Relaxed structures from a DFT study of an O vacancy in amorphous InGaZnO4

They can include metastable forms and reference structures, such as a clean host or a free molecule. Learned potentials proposed many of the starting structures, and made any amorphous part.

A periodic cell (Ga24In24O95Zn24, charge +2), relaxed in HSE06:
167
Lattice="12.747 0 0 0 12.747 0 0 0 12.747" pbc="T T T"
O 6.877 2.836 0.092
O 9.814 3.526 0.242
O 3.793 6.937 0.191
In 6.953 9.989 0.198
In 8.746 1.845 0.325
O 6.762 5.642 0.334
O 10.414 7.003 0.311
Zn 5.109 1.983 0.512
Ga 10.03 11.587 0.515
O 5.959 8.239 0.62
O 9.004 9.746 0.636
O 11.335 0.136 0.678
In 3.371 11.586 0.68
In 0.237 3.179 0.758
O 0.999 6.612 1.119
O 1.566 12.598 1.111
Zn 3.869 8.64 1.297
O 12.562 10.286 1.4
O 4.002 0.76 1.554
Zn 6.991 7.024 1.704
Zn 3.372 4.008 1.778
Zn 6.719 4.22 1.837
O 5.09 3.219 2.137
Zn 10.167 4.012 2.077
Ga 10.35 6.973 2.126
Zn 12.474 12.195 2.143
O 1.792 2.923 2.166
O 8.114 1.649 2.279
O 11.624 2.717 2.292
Ga 2.22 1.12 2.361
O 3.885 10.407 2.419
O 7.016 10.407 2.362
O 9.626 11.528 2.462
O 11.285 5.517 2.623
In 7.765 12.439 2.643
O 8.56 7.305 2.718
In 8.983 9.451 2.813
O 8.349 4.378 2.915
O 10.915 8.508 2.939
O 3.461 7.735 2.988
In 1.538 6.834 3.091
Ga 12.403 9.551 3.063
O 6.205 6.019 3.242
Zn 5.09 1.583 3.277
O 0.61 0.822 3.417
O 3.038 5.135 3.431
Ga 5.451 10.644 3.353
Ga 4.473 6.38 3.72
O 5.898 12.437 3.689
O 1.12 8.8 3.9
O 11.981 11.125 3.921
O 3.232 1.545 4.009
Ga 11.977 2.136 4.006
Zn 2.953 9.64 4.134
In 8.41 2.558 4.165
Ga 8.027 5.868 4.175
In 2.341 3.45 4.61
O 8.376 0.259 4.659
O 10.296 3.326 4.699
In 11.485 5.232 4.661
O 5.092 9.521 4.728
In 10.1 11.737 4.664
O 0.546 6.3 4.848
O 9.024 9.85 4.84
O 6.451 2.054 4.877
Zn 0.422 12.329 4.893
O 0.29 3.425 4.983
O 9.708 6.34 4.967
O 2.376 11.511 4.993
O 11.265 0.792 5.085
Ga 3.227 0.344 5.426
Ga 6.637 0.241 5.477
O 4.514 6.85 5.476
O 7.636 4.548 5.551
O 7.387 7.265 5.847
Ga 5.745 8.215 5.848
O 3.98 3.609 5.904
Zn 5.896 3.603 5.914
In 9.565 8.166 5.998
In 0.572 7.912 6.132
O 11.57 8.954 6.115
O 4.848 12.655 6.104
Zn 9.613 3.973 6.498
O 2.238 1.319 6.634
Zn 3.768 5.512 6.624
O 2.226 9.068 6.623
O 11.455 4.931 6.827
Zn 1.87 10.914 6.811
O 10.139 11.731 6.813
O 0.195 12.014 6.813
Ga 0.204 3.812 7.003
O 1.919 4.493 7.041
Ga 7.318 5.788 7.099
In 10.908 0.911 7.208
Zn 11.711 10.537 7.152
O 7.126 12.335 7.199
O 5.688 4.955 7.441
O 9.358 2.228 7.451
O 12.551 2.12 7.589
O 5.485 8.808 7.556
Ga 8.611 11.472 7.826
In 3.186 2.811 7.864
O 10.127 7.286 7.948
Ga 1.055 0.581 8.002
O 8.703 4.884 8.032
O 8.359 9.656 7.967
In 5.198 12.328 8.1
O 3.412 6.768 8.218
In 3.559 8.863 8.224
O 0.32 7.15 8.26
Ga 11.557 5.988 8.439
O 4.778 1.604 8.492
O 2.253 11.891 8.459
O 7.037 6.846 8.797
Zn 9.959 9.011 8.911
O 0.095 4.426 8.976
In 1.788 5.657 9.064
O 11.636 9.985 9.05
O 12.026 0.322 9.218
In 8.816 3.115 9.216
In 5.097 5.954 9.205
O 4.688 10.668 9.241
O 1.802 1.813 9.312
In 6.782 8.923 9.27
O 3.451 4.321 9.365
O 9.391 12.052 9.413
In 8.921 6.403 9.631
Zn 0.262 8.544 9.725
O 2.166 9.325 9.759
In 12.55 2.47 9.888
Ga 5.622 1.799 10.098
O 7 2.946 10.136
Ga 2.091 11.167 10.139
Ga 11.318 11.563 10.062
O 6.237 0.061 10.202
O 10.882 5.883 10.182
O 10.561 2.88 10.341
O 8.92 8.328 10.451
O 5.067 7.793 10.55
O 6.924 10.332 10.845
Zn 8.084 12.01 10.785
O 8.637 4.783 10.923
O 1.923 6.669 10.914
Ga 5.185 11.405 10.899
Zn 2.557 1.291 11.039
O 5.428 5.117 11.084
O 0.499 11.33 11.095
Zn 3.76 3.986 11.218
Zn 3.154 8.291 11.225
O 3.279 12.153 11.2
O 4.342 2.119 11.428
Ga 10.522 4.409 11.457
O 12.352 8.376 11.557
O 10.548 10.859 11.598
Ga 7.033 4.266 11.657
O 0.722 1.902 11.819
In 10.269 8.771 11.966
O 12.24 4.625 12.238
Ga 5.465 6.774 12.167
Zn 0.197 0.069 12.345
Zn 12.253 6.58 12.473
Zn 0.68 9.748 12.548
Ga 2.214 6.057 12.62
O 2.657 4.295 12.738
O 2.683 9.601 12.672
O 5.331 11.276 12.717
O 8.467 12.584 12.671

A periodic cell (Ga24In24O95Zn24, charge +2), relaxed in r2SCAN:
167
Lattice="12.747 0 0 0 12.747 0 0 0 12.747" pbc="T T T"
O 2.636 4.355 0.018
In 8.62 1.854 0.099
O 6.765 2.972 0.069
O 9.935 3.457 0.213
O 3.797 7.064 0.173
In 7.033 10.181 0.161
O 6.786 5.76 0.304
O 10.425 6.949 0.305
O 8.245 12.307 0.251
Zn 5.059 2.056 0.486
Ga 9.942 11.491 0.519
O 5.997 8.377 0.582
O 9.055 9.663 0.657
In 3.353 11.628 0.676
O 11.406 12.595 0.73
In 0.164 3.2 0.798
O 0.99 6.716 1.103
Zn 3.948 8.715 1.317
O 1.455 12.445 1.266
O 3.889 0.834 1.453
Zn 7.02 7.139 1.669
Zn 3.372 4.033 1.771
Zn 6.718 4.273 1.768
Zn 10.125 4.013 2.023
Ga 10.401 6.997 2.131
O 8.156 1.751 2.168
O 1.771 2.945 2.198
O 5.081 3.261 2.163
O 11.569 2.691 2.345
Zn 12.389 12.321 2.318
Ga 2.174 1.11 2.37
O 7.046 10.393 2.379
O 3.904 10.453 2.414
O 9.65 11.508 2.524
In 7.778 12.508 2.474
O 11.281 5.506 2.645
O 8.603 7.339 2.7
O 11.071 8.622 2.746
In 8.988 9.457 2.829
O 8.344 4.452 2.869
O 3.447 7.811 2.979
In 1.512 6.899 3.084
O 6.199 6.119 3.196
Zn 5.086 1.613 3.254
Ga 5.485 10.67 3.34
O 3.015 5.202 3.379
O 0.585 0.895 3.498
O 5.903 12.486 3.594
Ga 4.463 6.44 3.691
O 12.028 11.152 3.886
O 3.23 1.515 3.968
O 1.164 8.811 4.038
Ga 12.143 9.335 4.038
Ga 11.896 2.197 4.093
In 8.359 2.626 4.107
Zn 2.983 9.679 4.13
Ga 8 5.909 4.152
In 2.287 3.453 4.492
O 8.356 0.33 4.587
In 10.064 11.836 4.631
In 11.413 5.253 4.713
O 5.096 9.562 4.731
O 6.404 2.06 4.838
O 10.26 3.33 4.775
O 0.512 6.301 4.844
O 9.173 9.825 4.852
O 0.259 3.463 5.017
O 9.681 6.425 4.951
O 2.354 11.505 5.001
Zn 0.422 12.399 4.963
O 11.269 0.801 5.157
Ga 6.632 0.238 5.409
Ga 3.219 0.345 5.406
O 7.583 4.537 5.472
O 4.441 6.913 5.459
O 3.907 3.634 5.803
Zn 5.828 3.595 5.843
O 7.329 7.233 5.826
Ga 5.71 8.237 5.866
O 11.752 8.947 5.878
O 4.849 12.643 6.049
In 9.383 8.157 6.117
In 0.768 7.777 6.256
O 2.195 1.334 6.584
Zn 9.646 3.81 6.645
Zn 3.733 5.529 6.569
O 2.294 9.072 6.746
Zn 1.888 10.901 6.826
O 10.163 11.653 6.756
O 0.189 11.981 6.841
O 11.433 4.911 6.872
Ga 0.207 3.817 7.014
O 1.91 4.562 7.061
Ga 7.302 5.685 7.058
Zn 11.725 10.475 7.11
O 7.122 12.219 7.11
In 10.874 0.849 7.318
O 5.618 4.934 7.343
O 9.28 2.105 7.553
O 12.536 2.118 7.603
O 5.55 8.891 7.567
Ga 8.597 11.312 7.69
In 3.163 2.845 7.799
O 8.416 9.465 7.785
O 10.19 7.278 7.943
Ga 1.047 0.61 7.98
O 8.661 4.788 8.022
In 5.184 12.341 8.065
O 3.446 6.775 8.225
O 0.336 7.146 8.277
In 3.647 8.876 8.341
O 4.747 1.647 8.373
O 2.27 11.953 8.425
Ga 11.579 5.942 8.502
O 7.012 6.784 8.755
Zn 9.964 8.99 8.94
O 0.126 4.471 8.995
O 11.671 9.925 8.996
In 1.832 5.667 9.099
O 11.952 0.294 9.239
In 5.117 5.853 9.175
O 1.781 1.828 9.317
In 6.833 8.878 9.315
O 4.551 10.716 9.259
O 9.38 11.687 9.323
In 8.722 2.865 9.428
O 3.463 4.295 9.371
In 8.905 6.299 9.568
Zn 0.268 8.535 9.69
O 2.139 9.349 9.823
In 12.568 2.492 9.921
O 6.684 3.314 9.932
Ga 5.551 1.916 10.007
Ga 11.227 11.51 10.02
O 6.097 0.137 10.069
Ga 2.141 11.22 10.092
O 10.678 3.144 10.168
O 10.892 6.019 10.253
O 8.822 8.284 10.393
O 5.087 7.905 10.508
Zn 8.056 12.274 10.632
O 6.935 10.456 10.761
O 8.597 1.342 10.874
O 1.922 6.73 10.928
Ga 5.183 11.452 10.872
O 8.624 4.761 10.961
Zn 2.538 1.328 11.053
O 0.521 11.324 11.073
Zn 3.721 4.021 11.245
O 5.3 5.257 11.152
Zn 3.206 8.326 11.245
O 3.233 12.206 11.231
O 4.297 2.157 11.399
Ga 10.533 4.456 11.476
Ga 6.935 4.361 11.594
O 12.328 8.387 11.554
O 10.563 10.789 11.6
O 0.713 1.86 11.89
In 10.198 8.684 11.919
O 12.305 4.649 12.213
Ga 5.49 6.906 12.157
Zn 0.817 9.683 12.183
Zn 0.225 0.019 12.368
Zn 12.272 6.578 12.464
Ga 2.23 6.126 12.643
O 2.638 9.643 12.716
O 5.298 11.321 12.69

A periodic cell (Ga24In24O95Zn24, charge +2), relaxed in HSE06:
167
Lattice="12.747 0 0 0 12.747 0 0 0 12.747" pbc="T T T"
O 2.674 4.365 0.015
In 8.611 1.858 0.102
O 6.767 2.969 0.06
O 3.801 7.071 0.147
O 9.905 3.464 0.215
In 7.026 10.174 0.16
O 6.771 5.75 0.303
O 10.433 6.984 0.318
O 8.242 12.308 0.263
Zn 5.047 2.054 0.48
Ga 9.933 11.49 0.514
O 6.009 8.37 0.575
O 9.051 9.673 0.652
In 3.361 11.622 0.675
O 11.414 12.554 0.738
In 0.169 3.193 0.791
O 1.009 6.691 1.121
Zn 3.949 8.708 1.311
O 1.471 12.443 1.264
O 3.898 0.816 1.466
Zn 7.016 7.123 1.672
Zn 3.361 4.034 1.787
Zn 6.717 4.258 1.754
Zn 10.131 4.019 2.019
O 5.077 3.25 2.149
Ga 10.39 7.013 2.14
O 8.159 1.736 2.165
O 1.769 2.933 2.174
O 11.582 2.701 2.335
Zn 12.412 12.304 2.317
Ga 2.18 1.112 2.366
O 3.92 10.449 2.413
O 7.05 10.392 2.376
O 9.642 11.503 2.532
In 7.785 12.501 2.476
O 11.251 5.52 2.661
O 8.599 7.354 2.699
O 11.064 8.629 2.759
In 8.989 9.463 2.828
O 8.331 4.439 2.877
O 3.451 7.788 2.967
In 1.519 6.903 3.095
O 6.198 6.123 3.215
Zn 5.083 1.609 3.254
Ga 5.497 10.662 3.344
O 3.012 5.193 3.407
O 0.589 0.897 3.489
O 5.92 12.476 3.598
Ga 4.462 6.437 3.705
O 12.025 11.151 3.889
O 3.224 1.529 3.975
O 1.169 8.821 4.006
Ga 12.148 9.336 4.04
Ga 11.91 2.203 4.08
In 8.368 2.614 4.09
Zn 2.974 9.702 4.104
Ga 7.991 5.891 4.153
In 2.3 3.454 4.519
O 8.363 0.329 4.58
In 10.067 11.836 4.625
In 11.398 5.264 4.716
O 5.104 9.56 4.734
O 6.422 2.065 4.829
O 10.253 3.334 4.767
O 0.487 6.333 4.839
O 9.191 9.816 4.849
O 0.274 3.462 5.01
O 9.661 6.423 4.952
O 2.364 11.522 5.007
Zn 0.42 12.404 4.956
O 11.265 0.81 5.14
Ga 6.639 0.245 5.399
Ga 3.225 0.36 5.414
O 7.576 4.545 5.487
O 4.439 6.911 5.466
O 3.914 3.625 5.828
O 7.319 7.243 5.849
Zn 5.835 3.596 5.85
Ga 5.7 8.238 5.877
O 11.776 8.961 5.876
In 9.355 8.15 6.11
O 4.857 12.67 6.054
In 0.752 7.78 6.27
O 2.206 1.335 6.601
Zn 9.632 3.814 6.643
Zn 3.742 5.527 6.589
O 10.156 11.671 6.745
O 2.262 9.072 6.772
Zn 1.886 10.912 6.822
O 0.185 11.992 6.83
O 11.439 4.908 6.861
Ga 0.21 3.816 7.011
O 1.911 4.552 7.059
Ga 7.301 5.692 7.069
Zn 11.716 10.49 7.105
O 7.123 12.222 7.098
In 10.883 0.857 7.296
O 5.619 4.953 7.362
O 9.306 2.113 7.573
O 12.539 2.118 7.597
O 5.534 8.87 7.584
Ga 8.595 11.314 7.678
In 3.161 2.844 7.815
O 8.407 9.473 7.781
O 10.185 7.277 7.921
Ga 1.043 0.609 7.979
O 8.658 4.797 8.026
In 5.203 12.357 8.06
O 3.433 6.784 8.241
O 0.329 7.14 8.279
In 3.634 8.882 8.338
O 4.739 1.644 8.39
O 2.234 11.945 8.436
Ga 11.576 5.937 8.49
O 7.022 6.791 8.771
Zn 9.959 8.977 8.924
O 0.129 4.466 8.984
O 11.657 9.93 8.988
In 1.825 5.664 9.103
O 11.938 0.291 9.224
In 5.112 5.892 9.173
O 4.545 10.741 9.233
O 1.77 1.829 9.317
In 6.839 8.87 9.312
O 9.363 11.691 9.309
In 8.744 2.848 9.443
O 3.457 4.308 9.364
In 8.91 6.293 9.567
Zn 0.263 8.541 9.692
O 2.147 9.349 9.83
In 12.567 2.484 9.907
O 6.714 3.28 9.941
Ga 5.559 1.908 10.013
Ga 11.198 11.513 10
O 6.102 0.13 10.07
Ga 2.136 11.219 10.1
O 10.69 3.128 10.187
O 10.886 5.997 10.231
O 8.845 8.274 10.391
O 5.093 7.901 10.504
Zn 8.054 12.274 10.632
O 6.925 10.434 10.758
O 8.616 1.336 10.89
O 1.914 6.712 10.933
Ga 5.183 11.44 10.857
Zn 2.538 1.325 11.048
O 8.63 4.763 10.957
O 5.33 5.262 11.125
O 0.526 11.324 11.08
Zn 3.748 4.033 11.234
Zn 3.2 8.316 11.247
O 3.233 12.202 11.232
O 4.298 2.161 11.392
Ga 10.535 4.447 11.478
Ga 6.947 4.354 11.585
O 12.324 8.396 11.559
O 10.545 10.798 11.585
O 0.699 1.862 11.884
In 10.199 8.697 11.919
Ga 5.497 6.905 12.15
O 12.285 4.653 12.245
Zn 0.814 9.696 12.191
Zn 0.222 0.019 12.37
Zn 12.272 6.588 12.494
Ga 2.239 6.121 12.645
O 2.637 9.645 12.724
O 5.292 11.3 12.672

A periodic cell (Ga24In24O95Zn24, charge +2), relaxed in r2SCAN:
167
Lattice="12.747 0 0 0 12.747 0 0 0 12.747" pbc="T T T"
O 2.828 4.488 0.008
O 2.508 9.774 0.009
O 8.048 11.922 0.075
O 3.948 7.291 0.244
In 9.283 1.848 0.252
O 7.022 3.312 0.28
O 10.348 3.615 0.305
O 10.551 6.834 0.27
Zn 5.491 2.055 0.451
Ga 9.835 11.363 0.504
O 10.923 0.233 0.553
O 9.174 9.508 0.666
In 3.75 11.659 0.691
O 2.466 0.516 0.809
In 12.679 3.304 0.826
O 1.151 6.863 1.12
Zn 3.371 8.824 1.442
O 12.484 10.599 1.444
O 5.442 0.42 1.495
Zn 3.274 3.98 1.77
Zn 6.873 7.414 1.821
Zn 6.621 4.257 1.98
O 8.407 1.643 2.128
O 4.969 3.188 2.064
Ga 10.406 6.938 2.088
In 7.453 12.559 2.064
O 1.591 3.052 2.221
Zn 10.113 4.067 2.184
O 6.812 9.439 2.202
Zn 11.947 12.356 2.18
Ga 1.927 1.231 2.373
O 11.454 2.632 2.439
O 9.356 11.503 2.449
O 3.916 10.497 2.493
O 11.388 5.51 2.695
O 5.963 5.999 2.734
O 8.597 7.142 2.742
O 10.941 8.519 2.843
In 8.93 9.38 2.841
O 8.338 4.387 2.953
Zn 5.077 1.554 3.144
O 3.321 7.816 3.064
Ga 12.342 9.674 3.058
O 0.431 0.684 3.25
In 1.402 6.883 3.156
Ga 5.578 10.286 3.323
O 2.913 5.168 3.362
Ga 4.366 6.372 3.54
O 3.177 1.45 3.804
O 6.452 11.837 3.758
O 1.033 8.9 3.918
O 11.764 11.181 3.953
In 8.409 2.512 4.124
Ga 11.805 2.218 4.183
Ga 8.206 5.86 4.241
Zn 2.934 9.667 4.323
In 2.301 3.468 4.55
O 6.327 1.938 4.614
In 9.876 11.798 4.643
O 10.278 3.36 4.838
In 11.52 5.253 4.783
O 4.993 9.375 4.774
O 8.938 9.831 4.845
O 8.476 0.546 4.877
Zn 0.295 12.316 4.918
O 0.594 6.31 4.976
O 2.236 11.554 5.029
O 0.28 3.419 5.055
O 9.803 6.377 5.052
O 11.345 0.784 5.207
Ga 6.692 0.111 5.339
Ga 3.192 0.357 5.342
O 4.607 6.649 5.317
O 7.584 4.439 5.469
Zn 5.85 3.528 5.709
O 7.398 7.094 5.746
O 3.966 3.552 5.769
Ga 5.744 8.044 5.794
O 4.843 12.667 5.935
In 9.519 8.209 6.073
O 11.561 8.966 6.128
In 0.597 7.981 6.198
Zn 3.765 5.471 6.542
O 2.284 1.393 6.585
O 2.311 9.13 6.585
Zn 9.725 3.774 6.726
O 10.124 11.682 6.787
O 11.503 4.884 6.928
Zn 1.85 10.947 6.892
O 0.181 12.085 6.934
Ga 0.278 3.815 7.091
O 2.007 4.468 7.087
Ga 7.319 5.578 7.071
Zn 11.715 10.553 7.122
O 7.068 12.151 7.09
In 10.979 0.81 7.357
O 5.627 4.859 7.378
O 5.548 8.656 7.486
O 9.416 2.088 7.665
O 12.631 2.121 7.712
O 8.484 9.462 7.746
Ga 8.565 11.327 7.717
In 3.253 2.866 7.891
O 10.178 7.201 7.939
Ga 1.195 0.69 8.01
In 5.145 12.345 7.978
O 8.669 4.719 8.069
O 3.427 6.758 8.109
O 0.379 7.238 8.305
In 3.642 8.863 8.267
O 4.805 1.624 8.416
Ga 11.648 6.022 8.493
O 2.339 11.993 8.453
O 7.044 6.737 8.76
Zn 10.044 8.927 8.882
O 0.216 4.533 9.022
O 11.631 10.013 9.042
In 1.877 5.763 9.144
In 6.889 8.851 9.118
O 4.663 10.642 9.052
In 5.115 5.908 9.151
O 11.827 0.365 9.425
O 9.242 11.799 9.361
O 1.884 1.807 9.476
In 8.886 2.777 9.534
O 3.562 4.38 9.463
In 8.946 6.288 9.562
Zn 0.279 8.673 9.734
O 2.139 9.465 9.728
In 12.674 2.568 9.973
O 6.78 3.142 9.985
Ga 11.02 11.55 9.989
O 6.138 0.042 10.141
Ga 5.558 1.786 10.081
O 10.965 6.111 10.246
Ga 2.134 11.312 10.168
O 10.779 3.226 10.292
O 4.881 7.935 10.296
O 8.924 8.281 10.354
O 6.969 10.312 10.582
Ga 5.227 11.232 10.747
Zn 8.012 12.334 10.775
O 2.039 6.816 10.977
O 8.691 1.39 11.124
O 8.727 4.831 11.057
O 0.595 11.485 11.184
O 3.455 12.147 11.178
Zn 3.905 4.021 11.299
O 5.575 5.354 11.27
Zn 3.024 8.561 11.278
Zn 2.525 1.237 11.514
O 4.415 2.153 11.532
Ga 7.073 4.221 11.476
Ga 10.712 4.661 11.493
O 12.417 8.485 11.585
O 10.603 10.793 11.627
Ga 5.41 7.128 11.891
In 10.303 8.598 11.88
Zn 12.444 0.176 12.048
O 0.551 1.915 11.982
O 12.535 4.794 12.151
Zn 12.482 6.707 12.458
O 5.224 10.569 12.484
Zn 0.554 10.007 12.562
Ga 2.411 6.236 12.684
O 6.905 7.712 12.679
In 7.175 9.827 12.664

A periodic cell (Ga24In24O95Zn24, charge +2), relaxed in HSE06:
167
Lattice="12.747 0 0 0 12.747 0 0 0 12.747" pbc="T T T"
O 2.91 4.519 0.025
O 2.515 9.778 0.03
O 8.036 11.91 0.069
O 3.94 7.313 0.22
In 9.337 1.824 0.26
O 6.981 3.35 0.283
O 10.349 3.608 0.287
O 10.559 6.865 0.292
O 10.924 0.224 0.537
Zn 5.47 2.077 0.469
Ga 9.82 11.363 0.5
O 9.16 9.513 0.659
In 3.746 11.638 0.698
O 2.495 0.501 0.849
In 12.653 3.275 0.791
O 1.156 6.822 1.148
O 12.48 10.59 1.446
O 5.451 0.438 1.517
Zn 3.379 8.807 1.454
Zn 3.224 3.972 1.816
Zn 6.87 7.418 1.835
Zn 6.596 4.274 1.983
In 7.44 12.559 2.047
O 8.414 1.625 2.098
O 1.54 3.043 2.107
O 4.943 3.201 2.076
Ga 10.394 6.95 2.105
Zn 10.103 4.074 2.169
O 6.82 9.437 2.208
Zn 11.964 12.348 2.164
Ga 1.922 1.27 2.382
O 11.424 2.616 2.415
O 9.344 11.503 2.438
O 3.932 10.476 2.496
O 11.349 5.513 2.71
O 5.921 6.005 2.706
O 8.59 7.14 2.762
O 10.924 8.536 2.843
In 8.925 9.391 2.834
O 8.321 4.375 2.973
O 3.309 7.771 3.063
Ga 12.336 9.674 3.057
O 0.427 0.692 3.239
Zn 5.067 1.589 3.155
In 1.4 6.87 3.176
Ga 5.591 10.276 3.332
O 2.892 5.121 3.451
Ga 4.349 6.337 3.558
O 3.154 1.514 3.826
O 6.467 11.825 3.751
O 1.036 8.901 3.895
O 11.763 11.182 3.948
In 8.438 2.477 4.079
Ga 11.806 2.213 4.154
Ga 8.235 5.846 4.261
Zn 2.929 9.679 4.295
O 6.368 1.939 4.599
In 9.883 11.791 4.637
O 10.265 3.351 4.824
In 2.325 3.499 4.76
In 11.515 5.233 4.781
O 4.999 9.361 4.772
O 8.967 9.828 4.835
O 8.488 0.53 4.858
Zn 0.29 12.328 4.905
O 0.259 3.415 5.024
O 0.554 6.337 4.975
O 2.251 11.571 5.016
O 9.821 6.383 5.058
O 11.338 0.791 5.196
Ga 6.702 0.111 5.318
Ga 3.201 0.374 5.326
O 4.629 6.632 5.321
O 7.627 4.461 5.52
Zn 5.932 3.511 5.746
O 7.411 7.109 5.764
Ga 5.747 8.036 5.796
O 4.066 3.519 5.866
O 4.85 12.691 5.924
In 9.541 8.213 6.061
O 11.571 8.973 6.146
In 0.591 7.981 6.212
O 2.29 1.407 6.563
Zn 3.837 5.459 6.586
O 2.288 9.129 6.607
Zn 9.673 3.781 6.709
O 10.116 11.703 6.79
O 2.002 4.378 6.935
O 11.491 4.874 6.925
Zn 1.856 10.959 6.868
O 0.183 12.091 6.916
Ga 0.256 3.806 7.089
Ga 7.345 5.621 7.102
Zn 11.703 10.573 7.127
O 7.066 12.153 7.072
In 10.966 0.828 7.338
O 5.665 4.915 7.429
O 5.528 8.627 7.496
O 9.413 2.099 7.677
O 12.617 2.107 7.697
O 8.479 9.472 7.737
Ga 8.557 11.332 7.706
In 3.253 2.855 7.921
O 10.172 7.204 7.928
Ga 1.201 0.693 7.973
In 5.158 12.354 7.961
O 8.678 4.742 8.096
O 3.398 6.752 8.113
O 0.37 7.236 8.31
In 3.63 8.863 8.267
O 4.8 1.608 8.437
O 2.32 11.994 8.44
Ga 11.638 6.026 8.465
O 7.065 6.768 8.8
Zn 10.034 8.919 8.873
O 0.268 4.525 8.978
O 11.613 10.018 9.038
O 4.65 10.665 9.027
In 6.896 8.856 9.091
In 1.869 5.794 9.184
In 5.113 5.951 9.162
O 11.786 0.357 9.435
O 1.881 1.813 9.425
O 3.539 4.4 9.445
O 9.199 11.782 9.364
In 8.905 2.782 9.546
In 8.959 6.295 9.585
Zn 0.27 8.692 9.742
O 2.147 9.463 9.729
In 12.696 2.559 9.943
O 6.799 3.106 10.001
Ga 10.971 11.542 9.969
Ga 5.56 1.77 10.093
O 6.143 0.03 10.151
O 10.975 6.076 10.215
Ga 2.138 11.316 10.15
O 10.812 3.21 10.271
O 4.848 7.918 10.295
O 8.969 8.276 10.372
O 6.933 10.264 10.574
Ga 5.221 11.226 10.735
Zn 8.006 12.365 10.789
O 8.74 4.809 11.045
O 2.01 6.814 11.005
O 8.724 1.403 11.14
O 5.594 5.363 11.239
O 0.616 11.481 11.178
O 3.451 12.138 11.175
Zn 3.921 4.026 11.283
Zn 3.012 8.558 11.292
O 4.409 2.153 11.527
Ga 7.081 4.214 11.467
Ga 10.732 4.637 11.466
Zn 2.53 1.214 11.578
O 12.415 8.488 11.594
O 10.6 10.805 11.626
O 0.553 1.897 11.943
Ga 5.407 7.125 11.885
In 10.317 8.615 11.9
Zn 12.401 0.173 11.966
O 12.529 4.788 12.15
Zn 12.478 6.704 12.486
O 5.237 10.603 12.485
Zn 0.563 10.023 12.562
Ga 2.418 6.233 12.702
O 6.882 7.721 12.688
In 7.168 9.82 12.652
